Relaxed point defects in SiBe2S4 (I-4)

Each is one defect in a periodic cell, named by the atoms that it adds and removes. Nearby atoms may have rearranged, and its site needn't be the most stable one. Unless it was free, the lattice is the bulk crystal's, which may come from another functional.

P in place of one S atom (Be16PS31Si8, charge +1), loosely relaxed in r2SCAN:
56
Lattice="-9.7719 0 0 0 -9.7719 0 -4.8859 -4.8859 9.9271" pbc="T T T"
Si -4.86 -4.872 0.016
Be -2.458 -2.454 0.031
Be -7.302 -2.439 0.025
Si -4.891 -0.019 0.011
P -8.921 -8.078 1.109
S -0.775 -6.577 1.07
S -3.664 -8.565 1.27
S -6.082 -6.088 1.266
S -8.529 -3.679 1.278
S -3.64 -3.671 1.292
S -6.121 -1.213 1.291
S -1.244 -1.245 1.269
Be -4.875 -7.326 2.488
Be -9.777 -2.453 2.491
Be -4.881 -2.447 2.506
Be -9.678 -7.438 2.956
S -8.558 -10.986 3.686
S -3.663 -10.999 3.714
S -6.11 -8.544 3.694
S -3.646 -6.108 3.693
S -10.984 -3.689 3.693
S -6.101 -3.67 3.711
S -11.039 -8.607 3.808
S -8.514 -6.069 3.818
Be -9.75 -9.819 5.015
Be -4.884 -9.777 4.963
Si -7.286 -7.35 5.02
Si -2.47 -7.304 5.015
Be -9.795 -4.863 5.023
Be -4.872 -4.889 4.969
Si -12.207 -2.456 4.961
Si -7.331 -2.445 4.957
S -10.97 -11.022 6.235
S -6.099 -11.001 6.215
S -3.681 -8.542 6.244
S -8.567 -3.653 6.228
S -3.658 -3.671 6.227
S -8.524 -8.579 6.257
S -11.007 -6.096 6.269
S -6.073 -6.12 6.254
Be -7.304 -9.811 7.446
Be -12.14 -9.713 7.382
Be -7.389 -4.945 7.387
Be -12.226 -4.87 7.471
S -6.189 -13.5 8.548
S -13.337 -10.938 8.541
S -11.005 -13.438 8.7
S -8.508 -10.996 8.703
S -6.114 -8.603 8.719
S -10.962 -8.532 8.677
S -13.426 -6.081 8.722
S -8.566 -6.135 8.675
Be -7.387 -12.367 9.834
Si -14.51 -9.752 9.836
Be -12.154 -12.09 9.867
Si -4.999 -4.897 9.878
